Relaxed structures from a DFT study of these cases:
- interstitial H in TiAl (P4/mmm)
- a neutral Al vacancy in TiAl (P4/mmm)
- H trapped at a vacancy of Al in TiAl (P4/mmm)
- a neutral Ti vacancy in TiAl (P4/mmm)
- H trapped at a vacancy of Ti in TiAl (P4/mmm)
- H migration by the interstitial mechanism in TiAl (P4/mmm)

They can include metastable forms, forms that only their symmetry keeps from distorting, and reference structures, such as a clean host or a free molecule. Many lattices were held, and may come from another functional. Learned potentials proposed many of the starting structures, and made any amorphous part.

A supercell (48 Al, 1 H and 48 Ti atoms), relaxed in r2SCAN:
97
Lattice="0 11.2465 0 -11.2465 0 0 5.6233 5.6233 12.194" pbc="T T T"
Al -9.842 1.405 1.958
Al -7.028 1.404 2.027
Al -4.218 1.405 2.03
Al -1.408 1.405 2.027
Al -9.841 4.219 2.027
Al -7.028 4.218 2.028
Al -4.219 4.216 2.03
Al -1.409 4.219 2.028
Al -9.841 7.028 2.03
Al -7.029 7.027 2.03
Al -4.218 7.028 2.029
Al -1.406 7.029 2.029
Al -9.841 9.838 2.027
Al -7.027 9.837 2.028
Al -4.217 9.839 2.03
Al -1.408 9.838 2.028
H 1.405 12.652 3.942
Ti -8.434 2.813 4.058
Ti -5.627 2.811 4.062
Ti -2.811 2.811 4.062
Ti -0.005 2.815 4.058
Ti -8.435 5.619 4.062
Ti -5.625 5.62 4.063
Ti -2.813 5.621 4.063
Ti -0.002 5.621 4.062
Ti -8.434 8.435 4.062
Ti -5.624 8.433 4.063
Ti -2.811 8.434 4.063
Ti -0.001 8.437 4.062
Ti -8.431 11.241 4.058
Ti -5.626 11.244 4.063
Ti -2.809 11.244 4.062
Ti -0.003 11.243 4.058
Al -7.03 4.216 6.095
Al -4.219 4.216 6.094
Al -1.407 4.217 6.095
Al 1.405 4.213 6.095
Al -7.03 7.027 6.094
Al -4.218 7.028 6.094
Al -1.406 7.029 6.093
Al 1.405 7.028 6.093
Al -7.029 9.839 6.095
Al -4.217 9.84 6.093
Al -1.406 9.84 6.095
Al 1.406 9.844 6.095
Al -7.034 12.651 6.095
Al -4.218 12.651 6.093
Al -1.402 12.652 6.095
Al 1.405 12.652 6.149
Ti -5.623 5.622 8.126
Ti -2.812 5.623 8.125
Ti 0 5.622 8.125
Ti 2.811 5.622 8.126
Ti -5.623 8.434 8.125
Ti -2.811 8.434 8.125
Ti 0 8.435 8.125
Ti 2.812 8.434 8.125
Ti -5.623 11.246 8.125
Ti -2.811 11.246 8.125
Ti -0.002 11.244 8.136
Ti 2.814 11.243 8.135
Ti -5.624 14.057 8.125
Ti -2.811 14.058 8.125
Ti -0.003 14.06 8.136
Ti 2.814 14.06 8.136
Al -4.218 7.028 10.158
Al -1.406 7.028 10.158
Al 1.405 7.028 10.158
Al 4.217 7.028 10.158
Al -4.218 9.84 10.158
Al -1.407 9.839 10.158
Al 1.405 9.838 10.159
Al 4.218 9.839 10.158
Al -4.218 12.651 10.158
Al -1.408 12.651 10.16
Al 1.405 12.651 10.16
Al 4.219 12.651 10.16
Al -4.218 15.463 10.158
Al -1.407 15.463 10.159
Al 1.405 15.465 10.16
Al 4.218 15.463 10.158
Ti 0 5.622 12.191
Ti 2.811 5.623 12.191
Ti -2.809 8.437 12.188
Ti -0.001 8.433 12.191
Ti 2.811 8.434 12.191
Ti 5.619 8.438 12.188
Ti -2.812 11.245 12.191
Ti -0.001 11.245 12.188
Ti 2.811 11.246 12.189
Ti 5.623 11.246 12.191
Ti -5.623 14.057 12.191
Ti -2.812 14.056 12.191
Ti 0 14.057 12.189
Ti 2.812 14.058 12.188
Ti -2.808 16.865 12.188
Ti 5.62 16.866 12.188

A supercell (47 Al, 1 H and 48 Ti atoms), relaxed in r2SCAN:
96
Lattice="0 11.2465 0 -11.2465 0 0 5.6233 5.6233 12.194" pbc="T T T"
Ti -8.436 5.622 0.008
Ti -5.622 5.621 0.009
Ti -8.436 8.436 0.009
Ti -5.622 8.436 0.008
Ti -2.787 2.786 0.065
Ti -0.024 2.787 0.066
Ti -2.787 11.27 0.066
Ti -0.026 11.271 0.065
H -1.406 1.406 0.561
Al -9.822 1.406 2.042
Al -7.029 1.405 2.027
Al -4.235 1.405 2.043
Al -9.842 4.216 2.033
Al -7.029 4.212 2.029
Al -4.215 4.215 2.034
Al -1.405 4.235 2.042
Al -9.846 7.029 2.029
Al -7.029 7.029 2.032
Al -4.212 7.029 2.029
Al -1.406 7.029 2.027
Al -9.843 9.843 2.034
Al -7.029 9.846 2.029
Al -4.216 9.842 2.034
Al -1.407 9.822 2.043
Ti 0.008 2.819 4.05
Ti -8.43 2.812 4.066
Ti -5.627 2.811 4.066
Ti -2.817 2.816 4.051
Ti -8.437 5.621 4.063
Ti -5.622 5.62 4.062
Ti -2.812 5.626 4.065
Ti 0.001 5.628 4.066
Ti -8.437 8.436 4.061
Ti -5.622 8.436 4.062
Ti -2.813 8.429 4.066
Ti 0 8.43 4.065
Ti -8.431 11.245 4.065
Ti -5.629 11.245 4.066
Ti -2.82 11.238 4.051
Ti 0.005 11.24 4.05
Al -7.029 4.208 6.089
Al -4.212 4.212 6.089
Al -1.405 4.22 6.087
Al 1.402 4.213 6.09
Al -7.029 7.029 6.082
Al -4.208 7.029 6.089
Al -1.406 7.029 6.099
Al 1.397 7.029 6.089
Al -7.029 9.849 6.089
Al -4.214 9.844 6.09
Al -1.406 9.838 6.087
Al 1.401 9.845 6.089
Al -7.029 12.652 6.099
Al -4.22 12.651 6.087
Al -1.406 12.652 6.061
Al 1.409 12.653 6.087
Ti -5.622 5.622 8.093
Ti -2.815 5.623 8.135
Ti 0.004 5.624 8.135
Ti 2.812 5.623 8.093
Ti -5.623 8.435 8.093
Ti -2.815 8.435 8.134
Ti 0.004 8.435 8.135
Ti 2.811 8.435 8.094
Ti -5.623 11.243 8.135
Ti -2.809 11.249 8.111
Ti -0.002 11.25 8.11
Ti 2.812 11.243 8.135
Ti -5.622 14.062 8.134
Ti -2.808 14.055 8.11
Ti -0.002 14.056 8.111
Ti 2.813 14.062 8.134
Al 4.218 7.029 10.116
Al -4.247 7.028 10.172
Al -1.406 7.029 10.165
Al 1.436 7.029 10.172
Al -4.226 9.832 10.164
Al -1.406 9.843 10.162
Al 1.415 9.831 10.165
Al 4.217 9.811 10.172
Al -4.214 12.652 10.162
Al -1.406 12.652 10.161
Al 1.403 12.652 10.162
Al 4.218 12.652 10.165
Al -4.227 15.473 10.165
Al -1.406 15.461 10.162
Al 1.415 15.472 10.164
Al 4.218 15.493 10.172
Ti -2.818 5.623 12.189
Ti 0.006 5.622 12.189
Ti -2.817 8.436 12.189
Ti 0.006 8.434 12.189
Ti -5.622 11.24 12.188
Ti 2.812 11.24 12.189
Ti -5.623 14.064 12.189
Ti 2.81 14.063 12.189

A supercell (48 Al, 1 H and 47 Ti atoms), relaxed in r2SCAN:
96
Lattice="0 11.2465 0 -11.2465 0 0 5.6233 5.6233 12.194" pbc="T T T"
Ti -2.808 2.808 -0.001
Ti -5.624 5.621 -0.001
Ti -2.818 5.623 -0.001
Ti -0.001 5.626 -0.001
Ti -8.438 8.438 -0.001
Ti -5.622 8.428 -0.001
Ti -2.805 8.44 -0.001
Ti -5.619 11.245 -0.001
Al -7.036 1.401 2.022
Al -4.209 1.403 2.02
Al -1.397 1.404 2.021
Al -9.844 4.209 2.022
Al -7.032 4.214 2.027
Al -4.219 4.216 2.027
Al -1.404 4.213 2.022
Al -9.842 7.036 2.02
Al -7.029 7.027 2.027
Al -4.217 7.029 2.028
Al -1.402 7.037 2.021
Al -9.841 9.848 2.021
Al -7.032 9.841 2.022
Al -4.208 9.843 2.021
Al -1.398 9.847 2.022
Al -9.841 1.404 2.077
Ti -5.625 2.808 4.049
Ti -0.002 2.8 4.041
Ti -8.438 5.62 4.049
Ti -5.622 8.434 4.05
Ti 0.001 8.449 4.03
Ti -8.445 11.243 4.04
Ti -2.796 11.246 4.03
Ti -8.426 2.819 4.078
Ti -2.819 2.819 4.071
Ti -5.624 5.621 4.08
Ti -2.811 5.624 4.051
Ti -0.001 5.623 4.052
Ti -8.427 8.427 4.071
Ti -2.817 8.428 4.069
Ti -5.622 11.245 4.052
Ti -0.001 11.244 4.107
Al -7.032 4.214 6.096
Al -4.214 4.213 6.096
Al -1.402 4.222 6.095
Al 1.403 4.223 6.095
Al -7.032 7.031 6.096
Al -4.214 7.032 6.097
Al -1.402 7.026 6.095
Al 1.401 7.025 6.094
Al -7.023 9.844 6.095
Al -4.22 9.843 6.095
Al -1.409 9.836 6.094
Al 1.408 9.836 6.094
Al -7.023 12.648 6.095
Al -4.221 12.647 6.094
Al -1.409 12.654 6.094
Al 1.409 12.655 6.095
Ti -5.627 5.619 8.085
Ti 0.002 5.623 8.137
Ti -2.803 8.443 8.123
Ti -0.001 8.433 8.14
Ti 2.804 8.443 8.118
Ti -5.623 11.247 8.137
Ti -2.812 11.245 8.14
Ti 0 11.245 8.108
Ti 2.814 11.248 8.137
Ti -2.802 14.049 8.117
Ti 0.003 14.059 8.136
Ti 2.808 14.053 8.117
Ti -2.821 5.617 8.158
Ti 2.825 5.623 8.156
Ti -5.628 8.424 8.159
Ti -5.622 14.07 8.156
Al -4.223 7.022 10.096
Al -1.405 7.023 10.166
Al 1.414 7.027 10.169
Al 4.217 7.027 10.166
Al -4.222 9.84 10.166
Al -1.406 9.84 10.163
Al 1.405 9.84 10.163
Al 4.216 9.839 10.167
Al -4.219 12.659 10.169
Al -1.405 12.65 10.163
Al 1.407 12.652 10.162
Al 4.221 12.661 10.169
Al -4.218 15.463 10.166
Al -1.406 15.461 10.167
Al 1.415 15.466 10.169
Al 4.224 15.47 10.168
H -4.188 7.058 12.054
Ti 2.864 5.624 12.193
Ti -2.829 8.417 12.185
Ti -0.007 8.44 12.193
Ti 5.617 8.405 12.188
Ti -2.805 11.238 12.193
Ti -5.621 14.11 12.193
Ti -2.841 16.863 12.188
